Relaxed structures: R-3c GaF3(0001) on F-43m CdTe(111)A

4 cells of GaF3(0001) on 4 of CdTe(111)A, with [11-20] along [10-1]; the film is strained by −4.4% and −4.4% in the plane and +3.3% along its normal. The learned potential PET-MAD placed the film on the substrate, for up to three pairs of terminations. DFT then relaxed up to 6 Å on each side of the interface, with the rest of the substrate held and the rest of the film rigid, and the same atoms of each slab alone.

The interface (24 Cd, 108 F, 36 Ga and 24 Te atoms), relaxed in r2SCAN+rVV10:
192
Lattice="9.2304 0 0 -4.6152 7.9938 0 0 0 56" pbc="T T F"
Te 4.694 0.045 6.512
Te 9.175 0.044 6.512
Te 6.935 3.925 6.508
Cd 2.319 0.763 7.716
Cd 6.935 1.339 7.735
Cd -0.489 5.624 7.717
Cd 5.13 5.624 7.723
Te 2.308 1.342 10.471
Te 0.007 5.325 10.474
Te 4.607 5.325 10.475
Te 6.923 1.333 10.552
Cd 0 2.665 11.431
Cd 4.615 2.665 11.431
Cd -2.308 6.662 11.431
Cd 2.308 6.662 11.431
Te 0 2.665 14.257
Te 4.615 2.665 14.257
Te -2.308 6.662 14.257
Te 2.308 6.662 14.257
Cd 0 0 15.2
Cd 4.615 0 15.2
Cd -2.308 3.997 15.2
Cd 2.308 3.997 15.2
Te 0 0 18.026
Te 4.615 0 18.026
Te -2.308 3.997 18.026
Te 2.308 3.997 18.026
Cd 2.308 1.332 18.968
Cd 6.923 1.332 18.968
Cd 0 5.329 18.968
Cd 4.615 5.329 18.968
Te 2.308 1.332 21.794
Te 6.923 1.332 21.794
Te 0 5.329 21.794
Te 4.615 5.329 21.794
Cd 0.005 2.663 22.725
Cd 4.615 2.659 22.738
Cd -2.303 6.66 22.747
Cd 2.31 6.665 22.701
Te -0.122 2.633 25.545
Te 2.433 6.55 25.503
Te 4.561 2.656 25.573
Te -2.095 6.762 25.571
Cd -4.516 7.936 26.232
Cd 6.808 4.093 26.327
Cd 4.926 0.083 26.639
Cd 2.202 3.809 26.602
Te 0.465 5.539 28.423
F 6.276 1.051 28.514
F 3.517 4.284 28.502
F -4.42 7.843 28.526
F 6.521 4.477 28.551
F 3.75 0.708 28.698
F 1.291 2.258 28.689
Ga 0.695 1.008 29.822
Ga 5.106 0.932 29.882
Ga -1.564 4.932 29.906
Ga 2.597 4.978 29.893
F -0.313 2.223 30.845
F -2.581 6.222 30.832
F 4.37 2.308 30.91
F 4.269 5.129 30.864
F 2.147 0.996 30.994
F 2.105 3.604 31.049
F 6.821 3.611 30.972
F -0.135 7.583 31.038
F 4.525 7.731 31.037
F 6.604 1.011 31.065
F 2.124 6.319 31.176
F -0.247 4.946 31.348
Ga 2.909 2.297 32.137
Ga 7.497 2.279 32.119
Ga 5.164 6.292 32.05
Ga 0.595 6.326 32.259
F 3.611 0.962 33.249
F 8.231 0.964 33.244
F 1.383 2.359 33.25
F 5.879 4.952 33.176
F -3.208 7.535 33.219
F 5.985 2.368 33.256
F -0.93 3.517 33.297
F 3.706 3.581 33.251
F -0.928 6.351 33.344
F 3.713 6.361 33.273
F 1.376 7.63 33.337
F 1.343 4.99 33.362
Ga 0.59 3.631 34.404
Ga 5.21 3.652 34.393
Ga -1.739 7.646 34.404
Ga 2.917 7.639 34.404
F 2.097 0.915 35.533
F 6.712 0.915 35.533
F -0.107 2.312 35.533
F 4.508 2.312 35.533
F 2.093 3.701 35.534
F 6.708 3.701 35.534
F -0.211 4.912 35.533
F 4.405 4.912 35.533
F -2.415 6.309 35.533
F 2.2 6.309 35.533
F -0.215 7.698 35.534
F 4.4 7.698 35.534
Ga 0.592 0.979 36.666
Ga 5.207 0.979 36.666
Ga -1.716 4.976 36.666
Ga 2.9 4.976 36.666
F 3.701 1.041 37.801
F 8.317 1.041 37.801
F 1.405 2.251 37.794
F 6.02 2.251 37.794
F -1.016 3.638 37.798
F 3.6 3.638 37.798
F 1.394 5.038 37.801
F 6.009 5.038 37.801
F -0.903 6.248 37.794
F 3.712 6.248 37.794
F -3.323 7.635 37.798
F 1.292 7.635 37.798
Ga 2.899 2.31 38.937
Ga 7.514 2.31 38.937
Ga 0.591 6.306 38.937
Ga 5.206 6.306 38.937
F 2.2 0.98 40.073
F 6.816 0.98 40.073
F -0.215 2.369 40.074
F 4.4 2.369 40.074
F 2.097 3.579 40.073
F 6.712 3.579 40.073
F -0.107 4.977 40.073
F 4.508 4.977 40.073
F -2.522 6.366 40.074
F 2.093 6.366 40.074
F -0.211 7.576 40.073
F 4.405 7.576 40.073
Ga 0.592 3.644 41.207
Ga 5.207 3.644 41.207
Ga -1.716 7.641 41.207
Ga 2.9 7.641 41.207
F 3.712 0.919 42.334
F 8.328 0.919 42.334
F 1.292 2.306 42.338
F 5.907 2.306 42.338
F -0.914 3.706 42.342
F 3.701 3.706 42.342
F 1.405 4.916 42.334
F 6.02 4.916 42.334
F -1.016 6.303 42.338
F 3.599 6.303 42.338
F -3.221 7.703 42.342
F 1.394 7.703 42.342
Ga 0.576 0.956 43.47
Ga 5.192 0.956 43.47
Ga -1.701 4.996 43.475
Ga 2.914 4.996 43.475
F 2.104 1.043 44.538
F 6.719 1.043 44.538
F -0.179 2.333 44.527
F 4.436 2.333 44.527
F 2.122 3.669 44.566
F 6.737 3.669 44.566
F -0.013 7.564 44.629
F 4.602 7.564 44.629
F -0.24 5.049 44.684
F 4.375 5.049 44.684
F -2.491 6.208 44.688
F 2.125 6.208 44.688
Ga 2.887 2.362 45.602
Ga 7.502 2.362 45.602
Ga 0.659 6.248 45.876
Ga 5.274 6.248 45.876
F 3.707 0.904 46.445
F 8.323 0.904 46.445
F 1.5 2.158 46.899
F 6.115 2.158 46.899
F -0.983 3.544 46.851
F 3.632 3.544 46.851
F 1.181 4.805 46.927
F 5.796 4.805 46.927
F -3.04 7.538 46.933
F 1.575 7.538 46.933
F -0.71 6.478 47.205
F 3.905 6.478 47.205
Ga 3.137 0.03 47.943
Ga 7.753 0.03 47.943
Ga 0.424 3.216 48
Ga 5.039 3.216 48
F -0.42 1.638 48.642
F 4.195 1.638 48.642
F 1.032 3.93 49.449
F 5.647 3.93 49.449
F -2.191 7.83 49.506
F 2.425 7.83 49.506

The strained slab of R-3c GaF3(0001) alone (108 F and 36 Ga atoms), relaxed in r2SCAN+rVV10:
144
Lattice="9.2304 0 0 -4.6152 7.9938 0 0 0 34.56" pbc="T T F"
F -1.468 5.013 6.737
F 0.42 0.733 6.768
F 5.792 1.349 6.807
F 3.396 5.317 6.809
F 3.147 1.033 7.441
F 1.761 3.314 7.479
Ga 1.282 1.574 7.977
Ga 4.879 1.045 8.226
Ga 2.816 4.757 8.324
Ga -1.714 4.955 8.419
F -0.237 2.297 9.098
F 2.007 6.211 9.199
F 6.76 3.553 9.252
F 4.404 4.99 9.325
F -2.552 6.302 9.264
F -0.18 7.548 9.251
F 6.513 1.036 9.364
F 4.307 2.386 9.383
F -0.16 5 9.367
F 4.469 7.664 9.392
F 2.009 1.119 9.616
F 2.172 3.747 9.753
Ga 7.588 2.172 10.357
Ga 5.117 6.392 10.441
Ga 0.641 6.335 10.493
Ga 2.936 2.323 10.695
F -0.841 3.511 11.504
F 5.892 5.019 11.548
F 8.251 0.957 11.608
F 6.087 2.416 11.576
F 3.662 6.331 11.647
F -0.898 6.373 11.577
F -3.188 7.563 11.647
F 1.419 7.609 11.597
F 3.703 0.947 11.666
F 3.733 3.614 11.735
F 1.28 5.024 11.679
F 1.428 2.319 11.777
Ga 5.288 3.665 12.742
Ga 0.586 3.649 12.762
Ga -1.698 7.622 12.766
Ga 2.926 7.642 12.764
F 2.126 0.917 13.894
F 6.741 0.917 13.894
F -0.078 2.314 13.894
F 4.537 2.314 13.894
F 2.122 3.703 13.895
F 6.737 3.703 13.895
F -0.182 4.914 13.894
F 4.434 4.914 13.894
F -2.386 6.311 13.894
F 2.229 6.311 13.894
F -0.186 7.7 13.895
F 4.429 7.7 13.895
Ga 0.621 0.981 15.027
Ga 5.236 0.981 15.027
Ga -1.687 4.978 15.027
Ga 2.928 4.978 15.027
F 3.73 1.044 16.162
F 8.346 1.044 16.162
F 1.434 2.253 16.155
F 6.049 2.253 16.155
F -0.987 3.64 16.159
F 3.628 3.64 16.159
F 1.423 5.041 16.162
F 6.038 5.041 16.162
F -0.874 6.25 16.155
F 3.741 6.25 16.155
F -3.294 7.637 16.159
F 1.321 7.637 16.159
Ga 2.928 2.312 17.298
Ga 7.543 2.312 17.298
Ga 0.62 6.309 17.298
Ga 5.235 6.309 17.298
F 2.229 0.982 18.434
F 6.845 0.982 18.434
F -0.186 2.371 18.435
F 4.429 2.371 18.435
F 2.126 3.582 18.435
F 6.741 3.582 18.435
F -0.078 4.979 18.434
F 4.537 4.979 18.434
F -2.493 6.368 18.435
F 2.122 6.368 18.435
F -0.182 7.579 18.435
F 4.434 7.579 18.435
Ga 0.621 3.646 19.568
Ga 5.236 3.646 19.568
Ga -1.687 7.643 19.568
Ga 2.929 7.643 19.568
F 3.741 0.921 20.695
F 8.357 0.921 20.695
F 1.321 2.308 20.699
F 5.936 2.308 20.699
F -0.885 3.708 20.703
F 3.73 3.708 20.703
F 1.434 4.918 20.695
F 6.049 4.918 20.695
F -0.987 6.305 20.699
F 3.628 6.305 20.699
F -3.192 7.705 20.703
F 1.423 7.705 20.703
Ga 0.605 0.958 21.831
Ga 5.221 0.958 21.831
Ga -1.672 4.998 21.836
Ga 2.943 4.998 21.836
F 2.133 1.046 22.899
F 6.748 1.046 22.899
F -0.15 2.335 22.888
F 4.465 2.335 22.888
F 2.151 3.671 22.927
F 6.766 3.671 22.927
F -0.211 5.051 23.046
F 4.404 5.051 23.046
F -2.462 6.211 23.049
F 2.154 6.211 23.049
F 0.016 7.566 22.99
F 4.631 7.566 22.99
Ga 2.916 2.364 23.963
Ga 7.531 2.364 23.963
Ga 0.688 6.25 24.237
Ga 5.303 6.25 24.237
F 3.736 0.906 24.806
F 8.352 0.906 24.806
F -0.954 3.546 25.212
F 3.661 3.546 25.212
F 1.529 2.16 25.26
F 6.144 2.16 25.26
F 1.21 4.807 25.288
F 5.825 4.807 25.288
F -3.011 7.541 25.294
F 1.604 7.541 25.294
F -0.681 6.48 25.566
F 3.934 6.48 25.566
Ga 3.166 0.032 26.304
Ga 7.782 0.032 26.304
Ga 0.453 3.218 26.361
Ga 5.068 3.218 26.361
F -0.391 1.641 27.003
F 4.224 1.641 27.003
F 1.061 3.932 27.81
F 5.676 3.932 27.81
F -2.161 7.832 27.867
F 2.454 7.832 27.867

The interface (24 Cd, 108 F, 36 Ga and 24 Te atoms), relaxed in r2SCAN+rVV10:
192
Lattice="9.2304 0 0 -4.6152 7.9938 0 0 0 57.6" pbc="T T F"
Cd 4.575 2.646 7.061
Te 0.01 0.002 7.696
Te 4.629 0.021 7.925
Te 2.324 4 7.926
Te 6.877 3.972 7.869
Cd 2.152 1.244 8.95
Cd 7.095 1.246 8.944
Cd -0.046 5.311 8.936
Cd 4.617 5.52 8.945
Te 2.308 1.332 11.765
Te 6.923 1.332 11.765
Te 0 5.329 11.765
Te 4.615 5.329 11.765
Cd 0 2.665 12.707
Cd 4.615 2.665 12.707
Cd -2.308 6.662 12.707
Cd 2.308 6.662 12.707
Te 0 2.665 15.533
Te 4.615 2.665 15.533
Te -2.308 6.662 15.533
Te 2.308 6.662 15.533
Cd 0 0 16.475
Cd 4.615 0 16.475
Cd -2.308 3.997 16.475
Cd 2.308 3.997 16.475
Te 0 0 19.301
Te 4.615 0 19.301
Te -2.308 3.997 19.301
Te 2.308 3.997 19.301
Cd 2.308 1.332 20.243
Cd 6.923 1.332 20.243
Cd 0 5.329 20.243
Cd 4.615 5.329 20.243
Te 2.399 1.217 23.045
Te 4.732 5.319 23.045
Te 6.97 1.321 23.057
Te 0.023 5.242 23.115
Cd 2.395 6.606 23.822
Cd 0.13 2.489 24.01
Cd 4.646 2.652 23.961
Cd -2.188 6.596 24.267
Te 1.668 7.475 26.632
Te 4.305 2.837 26.71
Te -0.371 3.444 26.726
Cd 2.228 4.656 26.797
Te -3.152 7.084 26.781
Cd 3.61 0.331 28.022
Cd 6.17 4.56 28.014
F 3.397 5.352 28.726
Ga 2.446 6.983 28.981
Ga 0.206 2.772 29.081
F 1.243 1.129 29.519
F 5.938 3.108 29.792
F -0.742 4.336 29.849
F -1.056 6.99 29.827
F 6.067 0.411 29.854
F 3.704 1.698 29.864
F 8.125 1.782 29.856
F 5.856 5.719 29.92
F 1.277 5.886 29.9
F 1.671 3.41 29.995
F 3.829 7.326 30.14
Ga 2.29 1.84 30.982
Ga 6.596 1.877 30.959
Ga -0.266 5.821 30.971
Ga 4.592 5.925 31.141
F 0.671 1.797 32.037
F 2.959 5.717 31.998
F 7.51 0.632 32.148
F 5.167 1.785 32.145
F 7.393 3.164 32.128
F 0.609 4.585 32.144
F -1.741 5.751 32.131
F 0.488 7.154 32.128
F 2.898 0.516 32.151
F 2.889 3.15 32.197
F 5.194 4.523 32.202
F -3.996 7.216 32.269
Ga -0.195 0.604 33.245
Ga 2.122 4.506 33.243
Ga 4.418 0.483 33.269
Ga -2.487 4.482 33.292
F 1.3 0.488 34.411
F 5.921 0.457 34.394
F 3.728 1.835 34.404
F -0.913 1.895 34.379
F 1.319 3.236 34.387
F 5.942 3.217 34.413
F -0.98 4.475 34.401
F 3.621 4.47 34.392
F -3.198 5.834 34.409
F 1.446 5.864 34.355
F -0.993 7.216 34.401
F 3.613 7.282 34.364
Ga -0.189 3.191 35.518
Ga 4.427 3.191 35.518
Ga -2.496 7.187 35.518
Ga 2.119 7.187 35.518
F 2.819 0.524 36.655
F 7.434 0.524 36.655
F 0.614 1.921 36.655
F 5.229 1.921 36.655
F -1.689 3.131 36.655
F 2.926 3.131 36.655
F 0.511 4.521 36.655
F 5.126 4.521 36.655
F -1.694 5.918 36.655
F 2.922 5.918 36.655
F -3.997 7.128 36.655
F 0.618 7.128 36.655
Ga 2.118 1.86 37.788
Ga 6.733 1.86 37.788
Ga -0.19 5.857 37.788
Ga 4.426 5.857 37.788
F 1.311 0.587 38.922
F 5.926 0.587 38.922
F -0.989 1.797 38.919
F 3.627 1.797 38.919
F 1.423 3.2 38.915
F 6.038 3.2 38.915
F -0.997 4.584 38.922
F 3.619 4.584 38.922
F -3.296 5.794 38.919
F 1.319 5.794 38.919
F -0.885 7.197 38.915
F 3.73 7.197 38.915
Ga -0.189 0.526 40.058
Ga 4.427 0.526 40.058
Ga -2.496 4.523 40.058
Ga 2.119 4.523 40.058
F 2.926 0.467 41.195
F 7.541 0.467 41.195
F 0.511 1.856 41.195
F 5.126 1.856 41.195
F -1.694 3.253 41.195
F 2.922 3.253 41.195
F 0.619 4.464 41.195
F 5.234 4.464 41.195
F -1.797 5.853 41.195
F 2.819 5.853 41.195
F -4.001 7.25 41.195
F 0.614 7.25 41.195
Ga -0.19 3.192 42.328
Ga 4.426 3.192 42.328
Ga -2.497 7.189 42.328
Ga 2.118 7.189 42.328
F 6.025 0.553 43.437
F -0.898 4.55 43.437
F 1.401 0.508 43.467
F -0.987 1.942 43.473
F 3.625 1.916 43.483
F 1.321 3.102 43.471
F 5.933 3.15 43.462
F 3.709 4.505 43.467
F -3.298 5.913 43.483
F 1.321 5.939 43.473
F -0.99 7.147 43.462
F 3.629 7.099 43.471
Ga 2.108 1.818 44.605
Ga 6.74 1.886 44.58
Ga 4.415 5.815 44.605
Ga -0.183 5.883 44.58
F 7.521 0.511 45.591
F 0.598 4.508 45.591
F 2.924 0.539 45.715
F 0.583 1.74 45.733
F -1.829 3.251 45.739
F 5.232 4.536 45.715
F 2.89 5.737 45.733
F 0.479 7.247 45.739
F 5.303 1.861 45.8
F 2.825 3.14 45.754
F -1.62 5.858 45.8
F -4.097 7.137 45.754
Ga 8.952 0.446 46.818
Ga 2.029 4.443 46.818
Ga 4.442 0.615 46.876
Ga -2.481 4.612 46.876
F 7.779 1.696 47.753
F 0.857 5.693 47.753
F 1.218 3.181 47.906
F 3.525 7.178 47.906
F 3.604 1.607 48.031
F 5.912 5.604 48.031
F 5.692 0.084 48.183
F -1.231 4.081 48.183
F 0.721 0.869 48.318
F 3.029 4.866 48.318
Ga -0.223 2.553 48.826
Ga 2.084 6.55 48.826
F -0.281 2.624 50.538
F 2.027 6.621 50.538

The strained slab of R-3c GaF3(0001) alone (108 F and 36 Ga atoms), relaxed in r2SCAN+rVV10:
144
Lattice="9.2304 0 0 -4.6152 7.9938 0 0 0 38.4" pbc="T T F"
F -0.571 2.839 7.621
F 1.725 6.839 7.624
Ga -0.7 2.877 9.322
Ga 1.602 6.876 9.324
F 6.612 2.848 9.82
F -0.321 6.843 9.819
F 1.114 2.811 9.992
F 3.411 6.804 9.996
F 3.38 1.546 10.075
F 5.672 5.524 10.072
F 6.021 0.467 10.206
F -0.903 4.46 10.205
F 8.406 1.368 10.377
F 1.485 5.365 10.377
Ga 6.738 1.758 11.312
Ga 2.172 1.919 11.26
Ga -0.186 5.753 11.311
Ga 4.473 5.91 11.263
F 2.843 3.297 12.311
F -4.075 7.285 12.307
F 2.885 0.581 12.447
F 0.68 1.814 12.412
F 5.197 1.801 12.366
F -1.81 3.154 12.401
F -1.729 5.797 12.363
F 2.977 5.807 12.407
F 0.498 7.147 12.401
F 7.49 0.543 12.542
F 0.564 4.538 12.543
F 5.189 4.576 12.456
Ga -0.157 0.542 13.545
Ga 4.418 0.515 13.518
Ga -2.506 4.513 13.519
Ga 2.145 4.541 13.548
F 3.74 1.876 14.642
F -3.184 5.873 14.644
F 1.337 0.484 14.673
F 5.918 0.468 14.667
F -0.865 1.871 14.664
F 5.949 3.242 14.668
F 1.353 3.253 14.679
F -1.001 4.461 14.66
F 3.641 4.479 14.673
F 1.434 5.867 14.669
F -0.973 7.237 14.667
F 3.666 7.25 14.682
Ga -0.17 3.198 15.788
Ga 4.445 3.198 15.788
Ga -2.478 7.195 15.788
Ga 2.137 7.195 15.788
F 2.837 0.531 16.925
F 7.452 0.531 16.925
F 0.632 1.928 16.924
F 5.247 1.928 16.924
F -1.671 3.139 16.924
F 2.944 3.139 16.924
F 0.529 4.528 16.925
F 5.144 4.528 16.925
F -1.675 5.925 16.924
F 2.94 5.925 16.924
F -3.978 7.136 16.924
F 0.637 7.136 16.924
Ga 2.136 1.867 18.057
Ga 6.751 1.867 18.057
Ga -0.171 5.864 18.057
Ga 4.444 5.864 18.057
F 1.329 0.595 19.192
F 5.944 0.595 19.192
F -0.97 1.805 19.189
F 3.645 1.805 19.189
F 1.441 3.207 19.185
F 6.056 3.207 19.185
F -0.978 4.592 19.192
F 3.637 4.592 19.192
F -3.278 5.801 19.189
F 1.337 5.801 19.189
F -0.867 7.204 19.185
F 3.749 7.204 19.185
Ga -0.17 0.533 20.328
Ga 4.445 0.533 20.328
Ga -2.478 4.53 20.328
Ga 2.137 4.53 20.328
F 2.944 0.474 21.464
F 7.559 0.474 21.464
F 0.529 1.864 21.465
F 5.144 1.864 21.465
F -1.675 3.261 21.464
F 2.94 3.261 21.464
F 0.637 4.471 21.464
F 5.252 4.471 21.464
F -1.778 5.861 21.465
F 2.837 5.861 21.465
F -3.983 7.258 21.464
F 0.632 7.258 21.464
Ga -0.171 3.2 22.598
Ga 4.444 3.2 22.598
Ga -2.479 7.197 22.598
Ga 2.136 7.197 22.598
F 1.419 0.515 23.736
F 6.043 0.561 23.707
F -0.968 1.95 23.742
F 1.339 3.11 23.741
F 5.951 3.158 23.732
F 3.727 4.512 23.736
F -0.88 4.558 23.707
F 1.339 5.947 23.742
F 3.647 7.106 23.741
F -0.972 7.155 23.732
F 3.643 1.923 23.753
F -3.28 5.92 23.753
Ga 6.758 1.893 24.849
Ga -0.164 5.89 24.849
Ga 2.126 1.826 24.875
Ga 4.433 5.823 24.875
F 7.539 0.518 25.86
F 0.616 4.515 25.86
F 2.942 0.546 25.985
F 0.601 1.747 26.003
F 2.844 3.147 26.023
F -1.811 3.258 26.009
F 5.25 4.543 25.985
F 2.908 5.744 26.003
F -4.079 7.144 26.023
F 0.497 7.255 26.009
F 5.321 1.868 26.069
F -1.602 5.865 26.069
Ga -0.26 0.454 27.088
Ga 4.461 0.623 27.145
Ga 2.048 4.45 27.088
Ga -2.462 4.62 27.145
F 7.798 1.704 28.023
F 0.875 5.701 28.023
F 1.236 3.189 28.176
F 3.544 7.186 28.176
F 3.623 1.614 28.3
F 5.93 5.611 28.3
F 5.71 0.091 28.453
F -1.213 4.088 28.453
F 0.739 0.876 28.588
F 3.047 4.873 28.588
Ga -0.205 2.56 29.096
Ga 2.103 6.557 29.096
F -0.263 2.631 30.808
F 2.045 6.628 30.808

The interface (24 Cd, 108 F, 36 Ga and 24 Te atoms), relaxed in r2SCAN+rVV10:
192
Lattice="9.2304 0 0 -4.6152 7.9938 0 0 0 57.6" pbc="T T F"
Cd 4.575 2.646 7.107
Te 0.01 0.002 7.741
Te 6.877 3.972 7.914
Te 4.629 0.021 7.97
Te 2.324 4 7.971
Cd 2.152 1.244 8.995
Cd 7.095 1.246 8.99
Cd -0.046 5.311 8.982
Cd 4.617 5.52 8.99
Te 2.308 1.332 11.81
Te 6.923 1.332 11.81
Te 0 5.329 11.81
Te 4.615 5.329 11.81
Cd 0 2.665 12.752
Cd 4.615 2.665 12.752
Cd -2.308 6.662 12.752
Cd 2.308 6.662 12.752
Te 0 2.665 15.578
Te 4.615 2.665 15.578
Te -2.308 6.662 15.578
Te 2.308 6.662 15.578
Cd 0 0 16.521
Cd 4.615 0 16.521
Cd -2.308 3.997 16.521
Cd 2.308 3.997 16.521
Te 0 0 19.347
Te 4.615 0 19.347
Te -2.308 3.997 19.347
Te 2.308 3.997 19.347
Cd 2.308 1.332 20.289
Cd 6.923 1.332 20.289
Cd 0 5.329 20.289
Cd 4.615 5.329 20.289
Te 2.251 1.411 23.108
Te 6.875 1.399 23.094
Te -0.072 5.389 23.141
Te 4.565 5.423 23.101
Cd 4.575 2.749 24.021
Cd -0.062 2.712 24.129
Cd 2.246 6.736 24.095
Cd -2.369 6.753 24.136
Te 4.553 2.845 26.846
Te -2.653 6.995 26.941
Te 2.444 6.956 26.889
Te -0.108 2.538 26.952
Cd 2.046 4.246 27.034
Cd -2.215 4.29 27.183
Cd -0.09 7.99 27.166
F 2.406 2.57 29.304
F 4.428 6.004 29.363
F 6.974 1.196 29.631
F 0.558 5.348 29.572
F 6.68 4.004 29.719
F -0.475 7.953 29.741
Ga 6.998 2.566 30.711
Ga 0.135 6.596 30.72
Ga 2.51 2.52 31.004
Ga 4.764 6.46 30.967
F -3.755 7.955 31.75
F 5.461 2.461 31.825
F -1.416 6.406 31.799
F 0.924 2.516 31.913
F 3.19 3.977 31.866
F 3.252 1.202 31.997
F 7.866 1.307 31.986
F -1.423 3.78 31.99
F 5.572 5.196 32.002
F 0.919 5.314 32.047
F 3.222 6.533 31.964
F 0.9 7.827 31.974
Ga 0.111 1.227 33.075
Ga 4.844 1.183 33.068
Ga -2.071 5.163 33.056
Ga 2.409 5.247 33.113
F -2.796 6.547 34.149
F 1.655 1.128 34.151
F 6.319 1.173 34.21
F -0.528 2.544 34.239
F 4.108 2.546 34.163
F 1.689 3.896 34.203
F 6.305 3.936 34.214
F 3.953 5.148 34.196
F -0.614 5.168 34.228
F -0.615 7.928 34.201
F 3.989 7.897 34.183
F 1.745 6.558 34.264
Ga 0.18 3.88 35.346
Ga 4.791 3.879 35.325
Ga -2.131 7.872 35.322
Ga 2.49 7.883 35.349
F 3.185 1.212 36.465
F 7.8 1.212 36.465
F 0.981 2.609 36.464
F 5.596 2.609 36.464
F -1.323 3.82 36.464
F 3.293 3.82 36.464
F 0.878 5.209 36.465
F 5.493 5.209 36.465
F -1.327 6.606 36.464
F 3.288 6.606 36.464
F -3.63 7.817 36.464
F 0.985 7.817 36.464
Ga 2.485 2.548 37.597
Ga 7.1 2.548 37.597
Ga 0.177 6.545 37.597
Ga 4.792 6.545 37.597
F 1.677 1.276 38.732
F 6.293 1.276 38.732
F -0.622 2.486 38.729
F 3.993 2.486 38.729
F 1.789 3.888 38.725
F 6.404 3.888 38.725
F -0.63 5.272 38.732
F 3.985 5.272 38.732
F -2.93 6.482 38.729
F 1.686 6.482 38.729
F -0.518 7.885 38.725
F 4.097 7.885 38.725
Ga 0.178 1.214 39.868
Ga 4.793 1.214 39.868
Ga -2.13 5.211 39.868
Ga 2.486 5.211 39.868
F 3.293 1.155 41.004
F 7.908 1.155 41.004
F 0.878 2.545 41.005
F 5.493 2.545 41.005
F -1.327 3.942 41.004
F 3.288 3.942 41.004
F 0.985 5.152 41.004
F 5.6 5.152 41.004
F -1.43 6.541 41.005
F 3.185 6.541 41.005
F -3.635 7.939 41.004
F 0.981 7.939 41.004
Ga 0.177 3.88 42.138
Ga 4.792 3.88 42.138
Ga -2.131 7.877 42.138
Ga 2.485 7.877 42.138
F 1.789 1.224 43.265
F 6.405 1.224 43.265
F -0.63 2.608 43.272
F 3.985 2.608 43.272
F 1.686 3.818 43.269
F 6.301 3.818 43.269
F -0.518 5.22 43.265
F 4.097 5.22 43.265
F -2.938 6.605 43.272
F 1.678 6.605 43.272
F -0.622 7.815 43.269
F 3.993 7.815 43.269
Ga 7.112 2.523 44.401
Ga 2.475 2.57 44.406
Ga 0.189 6.52 44.401
Ga 4.782 6.567 44.406
F 3.228 1.221 45.497
F 5.542 2.557 45.458
F -1.43 3.89 45.469
F 5.536 5.218 45.497
F -1.381 6.554 45.458
F 0.877 7.887 45.469
F 8.018 1.32 45.56
F 1.03 2.493 45.619
F 3.159 3.862 45.615
F 1.095 5.316 45.56
F 3.337 6.49 45.619
F -3.764 7.859 45.615
Ga 4.742 1.23 46.532
Ga -2.181 5.227 46.532
Ga 0.263 1.244 46.807
Ga 2.57 5.24 46.807
F 6.415 1.212 47.376
F -0.508 5.209 47.376
F 4.091 2.467 47.782
F 6.533 3.924 47.83
F -2.832 6.464 47.782
F -0.39 7.921 47.83
F 1.773 0.974 47.857
F -0.397 2.682 47.864
F 4.081 4.971 47.857
F 1.911 6.679 47.864
F 8.609 0.173 48.136
F 1.686 4.17 48.136
Ga 6.887 0.281 48.874
Ga 5.078 3.521 48.931
Ga -0.036 4.278 48.874
Ga -1.844 7.518 48.931
F 6.023 2.001 49.573
F -0.9 5.998 49.573
F 2.457 0.407 50.38
F -0.224 3.564 50.437
F 4.764 4.404 50.38
F 2.083 7.561 50.437
